Relaxed structures from a DFT study of the reaction Ge2H6(g) → GeH3* + GeH3* (dissociative adsorption; GeH3 goes to the Si atom and GeH3 to the Ge atom) at the two atoms of one dimer (bare Si and bare Ge) on otherwise H-covered Si(001)-2×1

They can include metastable forms and reference structures, such as a clean host or a free molecule. Learned potentials proposed many of the starting structures, and made any amorphous part.

A slab (Ge3H52Si111), relaxed in r2SCAN+rVV10 with the first 64 atoms held:
166
Lattice="15.3748 0 0 0 15.3748 0 0 0 27.5" pbc="T T F"
H 1.922 0.789 6
H 5.766 0.789 6
H 9.609 0.789 6
H 13.453 0.789 6
H 1.922 3.055 6
H 5.766 3.055 6
H 9.609 3.055 6
H 13.453 3.055 6
H 1.922 4.633 6
H 5.766 4.633 6
H 9.609 4.633 6
H 13.453 4.633 6
H 1.922 6.899 6
H 5.766 6.899 6
H 9.609 6.899 6
H 13.453 6.899 6
H 1.922 8.476 6
H 5.766 8.476 6
H 9.609 8.476 6
H 13.453 8.476 6
H 1.922 10.742 6
H 5.766 10.742 6
H 9.609 10.742 6
H 13.453 10.742 6
H 1.922 12.32 6
H 5.766 12.32 6
H 9.609 12.32 6
H 13.453 12.32 6
H 1.922 14.586 6
H 5.766 14.586 6
H 9.609 14.586 6
H 13.453 14.586 6
Si 1.922 1.922 6.968
Si 5.766 1.922 6.968
Si 9.609 1.922 6.968
Si 13.453 1.922 6.968
Si 1.922 5.766 6.968
Si 5.766 5.766 6.968
Si 9.609 5.766 6.968
Si 13.453 5.766 6.968
Si 1.922 9.609 6.968
Si 5.766 9.609 6.968
Si 9.609 9.609 6.968
Si 13.453 9.609 6.968
Si 1.922 13.453 6.968
Si 5.766 13.453 6.968
Si 9.609 13.453 6.968
Si 13.453 13.453 6.968
Si 0 1.922 8.327
Si 3.844 1.922 8.327
Si 7.687 1.922 8.327
Si 11.531 1.922 8.327
Si 0 5.766 8.327
Si 3.844 5.766 8.327
Si 7.687 5.766 8.327
Si 11.531 5.766 8.327
Si 0 9.609 8.327
Si 3.844 9.609 8.327
Si 7.687 9.609 8.327
Si 11.531 9.609 8.327
Si 0 13.453 8.327
Si 3.844 13.453 8.327
Si 7.687 13.453 8.327
Si 11.531 13.453 8.327
Si 3.877 0 9.685
Si 7.656 0 9.683
Si 11.566 -0.001 9.683
Si 15.343 0 9.683
Si 3.874 3.844 9.683
Si 7.655 3.844 9.683
Si 11.565 3.844 9.685
Si 15.337 3.845 9.687
Si 3.874 7.687 9.683
Si 7.661 7.687 9.684
Si 11.57 7.687 9.685
Si 15.338 7.687 9.686
Si 3.872 11.532 9.682
Si 7.655 11.531 9.682
Si 11.565 11.531 9.684
Si 15.336 11.53 9.686
Si 1.922 0.001 10.958
Si 1.92 3.845 10.959
Si 9.609 3.844 10.957
Si 1.92 7.687 10.958
Si 9.615 7.685 10.959
Si 1.919 11.531 10.958
Si 9.608 11.532 10.956
Si 9.611 15.371 10.955
Si 5.767 0 11.126
Si 13.456 -0.001 11.123
Si 5.765 3.841 11.122
Si 13.45 3.852 11.134
Si 5.767 7.686 11.117
Si 13.454 7.687 11.135
Si 5.763 11.537 11.119
Si 13.449 11.523 11.134
Si 1.923 1.923 12.275
Si 9.616 1.919 12.266
Si 1.919 5.767 12.276
Si 9.651 5.765 12.281
Si 1.916 9.609 12.274
Si 9.653 9.607 12.273
Si 1.921 13.453 12.274
Si 9.614 13.452 12.273
Si 5.767 1.922 12.527
Si 13.455 1.921 12.522
Si 5.761 5.767 12.519
Si 13.43 5.77 12.546
Si 5.754 9.609 12.511
Si 13.43 9.605 12.544
Si 5.768 13.453 12.529
Si 13.452 13.452 12.524
Si 7.799 5.743 13.746
Si 7.794 9.644 13.726
Si 0.11 1.923 13.768
Si 3.736 1.922 13.768
Si 7.803 1.919 13.758
Si 11.427 1.92 13.76
Si 0.102 5.768 13.766
Si 3.735 5.767 13.769
Si 11.416 5.839 13.822
Si 11.415 9.538 13.816
Si 0.1 9.608 13.765
Si 3.732 9.612 13.766
Si 11.425 13.448 13.768
Si 0.108 13.453 13.766
Si 3.735 13.454 13.766
Si 7.801 13.452 13.768
Si 8.66 7.701 14.712
Si 0.718 0 14.986
Si 3.126 0 14.986
Si 8.413 0.001 14.985
Si 10.821 -0.001 14.981
Si 0.717 3.847 14.986
Si 3.126 3.844 14.987
Si 8.441 3.834 14.975
Si 10.85 3.856 14.966
Si 0.713 7.689 14.986
Si 3.12 7.691 14.983
Si 0.715 11.529 14.985
Si 3.123 11.533 14.986
Si 8.435 11.531 14.981
Si 10.844 11.51 14.972
Ge 11.027 7.693 15.405
H 7.757 7.941 16.224
H 0.185 0 16.381
H 3.662 0 16.381
H 7.875 0.006 16.379
H 11.352 0.004 16.377
H 0.187 3.843 16.383
H 3.667 3.848 16.381
H 7.879 3.83 16.362
H 11.362 3.814 16.37
H 0.188 7.689 16.384
H 3.654 7.696 16.38
H 0.184 11.532 16.381
H 3.661 11.531 16.38
H 7.876 11.5 16.367
H 11.347 11.534 16.38
H 6.078 6.158 16.614
Ge 7.045 7.06 17.369
H 9.804 5.383 17.644
H 6.288 8.157 18.112
Ge 8.809 5.997 18.605
H 8.162 4.927 19.475
H 9.472 7.055 19.472

A slab (Ge3H52Si111), relaxed in r2SCAN+rVV10 with the first 64 atoms held:
166
Lattice="15.3748 0 0 0 15.3748 0 0 0 27.5" pbc="T T F"
H 1.922 0.789 6
H 5.766 0.789 6
H 9.609 0.789 6
H 13.453 0.789 6
H 1.922 3.055 6
H 5.766 3.055 6
H 9.609 3.055 6
H 13.453 3.055 6
H 1.922 4.633 6
H 5.766 4.633 6
H 9.609 4.633 6
H 13.453 4.633 6
H 1.922 6.899 6
H 5.766 6.899 6
H 9.609 6.899 6
H 13.453 6.899 6
H 1.922 8.476 6
H 5.766 8.476 6
H 9.609 8.476 6
H 13.453 8.476 6
H 1.922 10.742 6
H 5.766 10.742 6
H 9.609 10.742 6
H 13.453 10.742 6
H 1.922 12.32 6
H 5.766 12.32 6
H 9.609 12.32 6
H 13.453 12.32 6
H 1.922 14.586 6
H 5.766 14.586 6
H 9.609 14.586 6
H 13.453 14.586 6
Si 1.922 1.922 6.968
Si 5.766 1.922 6.968
Si 9.609 1.922 6.968
Si 13.453 1.922 6.968
Si 1.922 5.766 6.968
Si 5.766 5.766 6.968
Si 9.609 5.766 6.968
Si 13.453 5.766 6.968
Si 1.922 9.609 6.968
Si 5.766 9.609 6.968
Si 9.609 9.609 6.968
Si 13.453 9.609 6.968
Si 1.922 13.453 6.968
Si 5.766 13.453 6.968
Si 9.609 13.453 6.968
Si 13.453 13.453 6.968
Si 0 1.922 8.327
Si 3.844 1.922 8.327
Si 7.687 1.922 8.327
Si 11.531 1.922 8.327
Si 0 5.766 8.327
Si 3.844 5.766 8.327
Si 7.687 5.766 8.327
Si 11.531 5.766 8.327
Si 0 9.609 8.327
Si 3.844 9.609 8.327
Si 7.687 9.609 8.327
Si 11.531 9.609 8.327
Si 0 13.453 8.327
Si 3.844 13.453 8.327
Si 7.687 13.453 8.327
Si 11.531 13.453 8.327
Si 3.877 0 9.685
Si 7.656 0 9.683
Si 11.566 0 9.683
Si 15.343 0 9.682
Si 3.873 3.843 9.683
Si 7.655 3.843 9.682
Si 11.565 3.844 9.684
Si 15.337 3.845 9.686
Si 3.874 7.687 9.683
Si 7.661 7.688 9.685
Si 11.569 7.687 9.685
Si 15.338 7.687 9.685
Si 3.873 11.531 9.683
Si 7.655 11.531 9.682
Si 11.566 11.531 9.684
Si 15.338 11.53 9.686
Si 1.922 0 10.958
Si 9.611 0 10.955
Si 1.919 3.844 10.958
Si 9.608 3.843 10.956
Si 1.92 7.687 10.957
Si 9.615 7.686 10.961
Si 1.919 11.531 10.958
Si 9.608 11.531 10.956
Si 5.768 0 11.126
Si 13.456 0.001 11.123
Si 5.764 3.84 11.121
Si 13.45 3.852 11.134
Si 5.768 7.687 11.119
Si 13.454 7.687 11.135
Si 5.764 11.535 11.121
Si 13.451 11.523 11.133
Si 1.922 1.922 12.274
Si 9.616 1.922 12.271
Si 1.917 5.766 12.274
Si 9.647 5.764 12.278
Si 1.918 9.609 12.274
Si 9.652 9.609 12.278
Si 1.922 13.453 12.274
Si 9.613 13.454 12.269
Si 5.767 1.922 12.528
Si 13.453 1.923 12.524
Si 5.758 5.766 12.517
Si 13.431 5.77 12.545
Si 5.758 9.609 12.517
Si 13.433 9.605 12.543
Si 5.768 13.452 12.529
Si 13.455 13.454 12.521
Si 7.794 5.735 13.744
Si 7.798 9.641 13.741
Si 0.109 1.923 13.766
Si 3.735 1.922 13.766
Si 7.802 1.921 13.762
Si 11.426 1.926 13.767
Si 0.102 5.768 13.766
Si 3.733 5.765 13.766
Si 11.414 5.836 13.815
Si 11.419 9.539 13.816
Si 0.103 9.607 13.766
Si 3.733 9.61 13.766
Si 0.109 13.452 13.766
Si 3.735 13.453 13.767
Si 7.802 13.452 13.766
Si 11.427 13.455 13.76
Si 8.653 7.687 14.717
Si 0.718 0 14.985
Si 3.126 0 14.986
Si 8.413 0 14.985
Si 10.821 0 14.981
Si 0.715 3.846 14.985
Si 3.124 3.843 14.985
Si 8.435 3.836 14.981
Si 10.844 3.864 14.973
Si 0.717 7.687 14.987
Si 3.126 7.687 14.984
Si 0.716 11.528 14.984
Si 3.124 11.532 14.985
Si 8.442 11.536 14.983
Si 10.851 11.518 14.965
Ge 11.022 7.687 15.389
H 7.662 7.817 16.178
H 0.185 0 16.38
H 3.662 0 16.38
H 7.876 0 16.379
H 0.185 3.843 16.381
H 3.662 3.846 16.379
H 7.876 3.842 16.367
H 11.348 3.837 16.38
H 0.189 7.688 16.384
H 3.669 7.688 16.377
H 0.185 11.531 16.381
H 3.662 11.53 16.38
H 7.883 11.515 16.371
H 11.369 11.56 16.367
H 11.353 15.371 16.377
H 8.747 6.082 17.592
Ge 7.969 7.381 17.704
H 9.936 9.956 17.69
H 6.542 7.112 18.186
Ge 9.097 9.24 18.729
H 8.036 10.166 19.308
H 9.972 8.687 19.843

A slab (Ge3H52Si111), relaxed in r2SCAN+rVV10 with the first 64 atoms held:
166
Lattice="15.3748 0 0 0 15.3748 0 0 0 27.5" pbc="T T F"
H 1.922 0.789 6
H 5.766 0.789 6
H 9.609 0.789 6
H 13.453 0.789 6
H 1.922 3.055 6
H 5.766 3.055 6
H 9.609 3.055 6
H 13.453 3.055 6
H 1.922 4.633 6
H 5.766 4.633 6
H 9.609 4.633 6
H 13.453 4.633 6
H 1.922 6.899 6
H 5.766 6.899 6
H 9.609 6.899 6
H 13.453 6.899 6
H 1.922 8.476 6
H 5.766 8.476 6
H 9.609 8.476 6
H 13.453 8.476 6
H 1.922 10.742 6
H 5.766 10.742 6
H 9.609 10.742 6
H 13.453 10.742 6
H 1.922 12.32 6
H 5.766 12.32 6
H 9.609 12.32 6
H 13.453 12.32 6
H 1.922 14.586 6
H 5.766 14.586 6
H 9.609 14.586 6
H 13.453 14.586 6
Si 1.922 1.922 6.968
Si 5.766 1.922 6.968
Si 9.609 1.922 6.968
Si 13.453 1.922 6.968
Si 1.922 5.766 6.968
Si 5.766 5.766 6.968
Si 9.609 5.766 6.968
Si 13.453 5.766 6.968
Si 1.922 9.609 6.968
Si 5.766 9.609 6.968
Si 9.609 9.609 6.968
Si 13.453 9.609 6.968
Si 1.922 13.453 6.968
Si 5.766 13.453 6.968
Si 9.609 13.453 6.968
Si 13.453 13.453 6.968
Si 0 1.922 8.327
Si 3.844 1.922 8.327
Si 7.687 1.922 8.327
Si 11.531 1.922 8.327
Si 0 5.766 8.327
Si 3.844 5.766 8.327
Si 7.687 5.766 8.327
Si 11.531 5.766 8.327
Si 0 9.609 8.327
Si 3.844 9.609 8.327
Si 7.687 9.609 8.327
Si 11.531 9.609 8.327
Si 0 13.453 8.327
Si 3.844 13.453 8.327
Si 7.687 13.453 8.327
Si 11.531 13.453 8.327
Si 3.877 0 9.684
Si 7.654 0 9.684
Si 11.564 0 9.684
Si 15.342 0 9.684
Si 3.876 3.844 9.684
Si 7.652 3.843 9.682
Si 11.563 3.844 9.684
Si 15.342 3.843 9.683
Si 3.877 7.687 9.685
Si 7.656 7.688 9.685
Si 11.564 7.687 9.684
Si 15.342 7.688 9.685
Si 3.877 11.531 9.684
Si 7.655 11.532 9.683
Si 11.565 11.532 9.683
Si 15.343 11.532 9.684
Si 1.922 0 10.959
Si 9.609 0 10.958
Si 1.921 3.844 10.959
Si 9.606 3.842 10.956
Si 1.922 7.687 10.959
Si 9.611 7.687 10.961
Si 1.923 11.531 10.959
Si 9.61 11.533 10.956
Si 5.766 0 11.126
Si 13.454 0 11.125
Si 5.765 3.843 11.125
Si 13.453 3.842 11.124
Si 5.766 7.687 11.127
Si 13.453 7.688 11.127
Si 5.766 11.532 11.125
Si 13.454 11.533 11.124
Si 1.922 1.922 12.275
Si 9.609 1.921 12.273
Si 1.92 5.765 12.276
Si 9.605 5.762 12.272
Si 1.925 9.609 12.276
Si 9.615 9.612 12.273
Si 1.922 13.453 12.275
Si 9.609 13.453 12.273
Si 5.765 1.922 12.528
Si 13.453 1.921 12.527
Si 5.765 5.764 12.527
Si 13.454 5.763 12.525
Si 5.767 9.61 12.527
Si 13.456 9.612 12.526
Si 5.766 13.452 12.528
Si 13.454 13.453 12.527
Si 0.109 1.922 13.768
Si 3.734 1.922 13.768
Si 7.797 1.923 13.767
Si 11.422 1.917 13.766
Si 11.42 5.743 13.753
Si 0.107 5.764 13.77
Si 3.734 5.764 13.768
Si 7.794 5.765 13.769
Si 0.11 9.61 13.767
Si 3.738 9.609 13.771
Si 7.801 9.612 13.76
Si 11.426 9.629 13.763
Si 0.11 13.452 13.768
Si 3.735 13.452 13.768
Si 7.797 13.453 13.768
Si 11.422 13.457 13.766
Si 0.718 0 14.987
Si 3.126 0 14.987
Si 8.404 0 14.987
Si 10.813 0 14.987
Si 0.716 3.843 14.99
Si 3.125 3.843 14.989
Si 8.406 3.843 14.99
Si 10.815 3.835 14.986
Si 0.718 7.688 14.985
Si 3.123 7.686 14.985
Si 8.373 7.692 14.995
Ge 10.825 7.682 15.029
Si 0.719 11.531 14.988
Si 3.127 11.531 14.989
Si 8.406 11.531 14.987
Si 10.815 11.54 14.989
H 0.182 -0.001 16.381
H 3.662 0.001 16.381
H 7.869 0 16.381
H 11.35 0 16.38
H 0.18 3.843 16.384
H 3.661 3.844 16.383
H 7.872 3.834 16.384
H 11.356 3.845 16.378
H 0.195 7.691 16.383
H 3.642 7.683 16.385
H 0.182 11.529 16.382
H 3.662 11.532 16.383
H 7.867 11.529 16.38
H 11.353 11.543 16.382
H 13.144 7.077 17.233
Ge 7.507 7.762 17.204
H 6.041 8.188 17.178
Ge 11.712 7.603 17.276
H 7.605 6.398 17.883
H 11.712 8.99 17.913
H 8.285 8.774 18.043
H 10.871 6.666 18.138

A slab (Ge3H52Si111), relaxed in r2SCAN+rVV10 with the first 64 atoms held:
166
Lattice="15.3748 0 0 0 15.3748 0 0 0 27.5" pbc="T T F"
H 1.922 0.789 6
H 5.766 0.789 6
H 9.609 0.789 6
H 13.453 0.789 6
H 1.922 3.055 6
H 5.766 3.055 6
H 9.609 3.055 6
H 13.453 3.055 6
H 1.922 4.633 6
H 5.766 4.633 6
H 9.609 4.633 6
H 13.453 4.633 6
H 1.922 6.899 6
H 5.766 6.899 6
H 9.609 6.899 6
H 13.453 6.899 6
H 1.922 8.476 6
H 5.766 8.476 6
H 9.609 8.476 6
H 13.453 8.476 6
H 1.922 10.742 6
H 5.766 10.742 6
H 9.609 10.742 6
H 13.453 10.742 6
H 1.922 12.32 6
H 5.766 12.32 6
H 9.609 12.32 6
H 13.453 12.32 6
H 1.922 14.586 6
H 5.766 14.586 6
H 9.609 14.586 6
H 13.453 14.586 6
Si 1.922 1.922 6.968
Si 5.766 1.922 6.968
Si 9.609 1.922 6.968
Si 13.453 1.922 6.968
Si 1.922 5.766 6.968
Si 5.766 5.766 6.968
Si 9.609 5.766 6.968
Si 13.453 5.766 6.968
Si 1.922 9.609 6.968
Si 5.766 9.609 6.968
Si 9.609 9.609 6.968
Si 13.453 9.609 6.968
Si 1.922 13.453 6.968
Si 5.766 13.453 6.968
Si 9.609 13.453 6.968
Si 13.453 13.453 6.968
Si 0 1.922 8.327
Si 3.844 1.922 8.327
Si 7.687 1.922 8.327
Si 11.531 1.922 8.327
Si 0 5.766 8.327
Si 3.844 5.766 8.327
Si 7.687 5.766 8.327
Si 11.531 5.766 8.327
Si 0 9.609 8.327
Si 3.844 9.609 8.327
Si 7.687 9.609 8.327
Si 11.531 9.609 8.327
Si 0 13.453 8.327
Si 3.844 13.453 8.327
Si 7.687 13.453 8.327
Si 11.531 13.453 8.327
Si 3.877 0 9.684
Si 7.654 0 9.684
Si 11.564 0 9.684
Si 15.342 0 9.684
Si 3.877 3.844 9.685
Si 7.652 3.843 9.683
Si 11.562 3.844 9.684
Si 15.343 3.843 9.683
Si 3.877 7.687 9.685
Si 7.655 7.687 9.685
Si 11.564 7.687 9.684
Si 15.342 7.688 9.685
Si 3.877 11.531 9.685
Si 7.653 11.532 9.683
Si 11.564 11.532 9.683
Si 15.344 11.532 9.683
Si 1.922 0 10.959
Si 9.609 0 10.958
Si 1.922 3.844 10.959
Si 9.606 3.842 10.956
Si 1.922 7.687 10.96
Si 9.61 7.687 10.959
Si 1.922 11.53 10.96
Si 9.608 11.534 10.955
Si 5.765 0 11.126
Si 13.454 0 11.125
Si 5.765 3.844 11.128
Si 13.454 3.841 11.122
Si 5.766 7.687 11.128
Si 13.453 7.687 11.126
Si 5.766 11.53 11.128
Si 13.454 11.534 11.122
Si 1.922 1.922 12.275
Si 9.609 1.922 12.273
Si 1.922 5.766 12.276
Si 9.606 5.763 12.272
Si 1.923 9.609 12.277
Si 9.61 9.613 12.268
Si 1.922 13.452 12.275
Si 9.609 13.454 12.273
Si 5.765 1.922 12.528
Si 13.454 1.921 12.527
Si 5.767 5.766 12.532
Si 13.455 5.761 12.522
Si 5.767 9.608 12.531
Si 13.456 9.613 12.522
Si 5.765 13.453 12.528
Si 13.453 13.453 12.527
Si 0.109 1.921 13.768
Si 3.734 1.922 13.769
Si 7.797 1.922 13.767
Si 11.422 1.917 13.766
Si 11.423 5.744 13.751
Si 0.106 5.764 13.768
Si 3.733 5.766 13.771
Si 7.799 5.767 13.773
Si 0.107 9.611 13.767
Si 3.735 9.608 13.773
Si 7.802 9.608 13.765
Si 11.423 9.63 13.751
Si 0.11 13.453 13.768
Si 3.734 13.452 13.769
Si 7.797 13.453 13.767
Si 11.422 13.457 13.767
Si 0.718 0 14.987
Si 3.126 0 14.988
Si 8.405 0 14.987
Si 10.813 0 14.987
Si 0.716 3.843 14.989
Si 3.125 3.843 14.99
Si 8.408 3.841 14.99
Si 10.817 3.836 14.986
Si 0.709 7.687 14.985
Si 3.116 7.686 14.99
Si 8.387 7.691 15.005
Ge 10.842 7.687 15.027
Si 0.717 11.531 14.989
Si 3.126 11.531 14.99
Si 8.407 11.532 14.987
Si 10.816 11.537 14.986
H 0.182 0 16.381
H 3.661 0 16.382
H 7.869 0 16.381
H 11.35 0.001 16.38
H 0.179 3.843 16.383
H 3.66 3.844 16.384
H 7.873 3.833 16.383
H 11.356 3.842 16.378
H 0.175 7.686 16.38
H 3.633 7.684 16.39
H 0.181 11.531 16.382
H 3.66 11.534 16.384
H 7.869 11.533 16.38
H 11.352 11.529 16.38
Ge 11.873 7.682 17.22
Ge 7.544 7.758 17.22
H 6.022 7.891 17.211
H 12.747 6.439 17.368
H 12.753 8.92 17.374
H 7.919 6.495 17.989
H 8.127 8.959 17.96
H 10.83 7.682 18.334
